ScTaB2 (Amm2)

This crystal was derived from ScMoB2 (Amm2; itself a constructed crystal) by replacing Mo by Ta.

Method
Structure relaxed by r2SCAN in our DFT code. Relaxed separately: PBEsol (our DFT code).

Computing times, on virtual CPUs of a shared Intel Xeon server
Method | k-points | One run
r2SCAN (our DFT code) | 11×11×11 | 85 s on 1 CPU
PBEsol (our DFT code) | 11×11×11 | 73 s on 1 CPU
r2SCAN+D3(BJ) (our DFT code) | 11×11×11 | 64 s on 1 CPU
HSE06 (our DFT code) | 9×9×9 | 2 min on 2 CPUs
RPA@r2SCAN (VASP) | n/a | not given
One run is the wall time to compute the 4-atom cell from scratch, at fixed geometry with those k-points, plus any analysis of its bands, orbitals and charges, which differs between methods. The RPA's time for a cell covers about twenty starts of its program, on the primitive cell and several k-meshes, which count as one run.

The plasma energy is the unscreened one, from the bands' slopes on the Fermi surface, which was sampled on a fine grid of its own, and not on the k-mesh. It is not the plasmon's energy, which is shifted by transitions between bands. Among metals that have been measured, Drude fits to optical data mostly come within 10% of such values for simple and noble metals. They are up to about 40% lower for transition metals and their compounds, and lower still for strongly correlated ones. The mean over directions is a root mean square. Spin-orbit coupling can matter with Ta: in tests on metals with 5d elements, it lowered the plasma energy by 5% typically and 17% at most. The resistivity is only the part that phonons cause in a perfect, ordered crystal, by the Boltzmann equation with harmonic phonons and no thermal expansion. In tests, half of 74 compounds measured 1.1 to 2 times r2SCAN's value, or 1.2 to 2.1 times PBEsol's, in part from their defects. A quarter measured more, carbides often several times as much, and a few about a third less than was computed. Spin-orbit coupling is left out, and can matter with Ta: in tests with Ta, W, Re, Ir and Pt, leaving it out put the resistivity 4 to 36% low. The mean over directions is the inverse of the mean conductivity, and is near a polycrystal's value.

Structure
data_ScTaB2
_symmetry_space_group_name_H-M 'Amm2'
_symmetry_Int_Tables_number 38
_cell_length_a 3.139
_cell_length_b 3.4
_cell_length_c 9.065
_cell_angle_alpha 90
_cell_angle_beta 90
_cell_angle_gamma 90
loop_
_atom_site_label
_atom_site_fract_x
_atom_site_fract_y
_atom_site_fract_z
B1 0 0 0.2874
B2 0.5 0 0.3959
Sc1 0 0 0.9977
Ta1 0.5 0 0.7123

Properties
Property | Method and value
Formation energy (eV/atom) | r2SCAN gives −0.675, PBEsol gives −0.663
Volume per atom (Å³) | r2SCAN gives 12.09, PBEsol gives 11.85
Resistivity from phonons at 300 K (mean over directions), in μΩ cm | r2SCAN gives 23.3, PBEsol gives 22.9
Drude plasma energy (mean over directions), in eV | r2SCAN gives 4.62, PBEsol gives 4.46

It has no band gap in r2SCAN, and the states at the Fermi level are mainly Ta d and Sc d. It has none in HSE06 either.

Stability
At 0 K, r2SCAN finds no imaginary vibration in a supercell of 256 atoms. The RPA's numerical error is about 5 meV per atom in a crystal with a clear gap and 15 in one without, or at times three times that, so it doesn't resolve smaller differences. In RPA@r2SCAN (VASP), at the r2SCAN geometry, this crystal's formation energy from the elements is −0.652 eV/atom.